Relaxed surfaces of Ba2AlGe2 (C2/m)

Miller indices refer to the conventional cell with roughly a = 17.7 Å, b = 4.5 Å, c = 7.9 Å, beta = 106.4°. A slab's termination, or an adsorbate's site, needn't be the most stable one. Unless it was free, the lattice is the bulk crystal's, which may come from another functional.

A (001) slab (4 Al, 8 Ba and 8 Ge atoms), relaxed in PBEsol:
20
Lattice="4.4613 0 0 2.2307 8.8408 0 0 0 29.801" pbc="T T F"
Ba 2.231 4.166 7.998
Ge 2.231 6.739 9.619
Ba 2.231 0.352 9.807
Ge 4.461 2.932 9.923
Al 4.461 5.601 10.315
Al 2.231 7.76 12
Ge 4.461 1.567 12.101
Ba 2.231 4.04 12.237
Ge 4.461 6.578 12.765
Ba 2.231 0.562 14.27
Ba 2.231 6.358 15.531
Ge 4.461 0.342 17.036
Ba 2.231 2.88 17.564
Ge 4.461 5.353 17.7
Al 4.461 8 17.801
Al 4.461 1.319 19.486
Ge 4.461 3.988 19.878
Ba 2.231 6.568 19.994
Ge 2.231 0.181 20.182
Ba 2.231 2.754 21.803

A (10-1) slab (6 Al, 12 Ba and 12 Ge atoms), relaxed in PBEsol:
30
Lattice="4.4613 0 0 0 17.1441 0 0 0 27.8395" pbc="T T F"
Ba 0 11.131 8.099
Ba 0 6.811 8.267
Ge 2.231 9.164 9.22
Al 2.231 4.674 9.698
Ge 0 3.479 9.753
Ge 2.231 7.051 10.63
Ge 0 12.677 10.715
Al 2.231 11.377 10.81
Ba 2.231 1.682 11.549
Ba 0 9.173 11.796
Ba 2.231 14.712 12.006
Ba 0 5.334 12.462
Ge 0 16.905 13.208
Al 0 12.5 13.326
Ge 2.231 11.117 13.446
Ge 2.231 3.453 14.393
Al 0 2.07 14.513
Ge 0 14.809 14.632
Ba 0 9.235 15.378
Ba 2.231 17.002 15.834
Ba 0 5.397 16.044
Ba 2.231 12.888 16.291
Al 2.231 3.193 17.029
Ge 0 1.893 17.125
Ge 2.231 7.519 17.209
Al 2.231 9.896 18.142
Ge 0 11.091 18.086
Ge 2.231 5.405 18.619
Ba 0 7.759 19.573
Ba 0 3.438 19.741
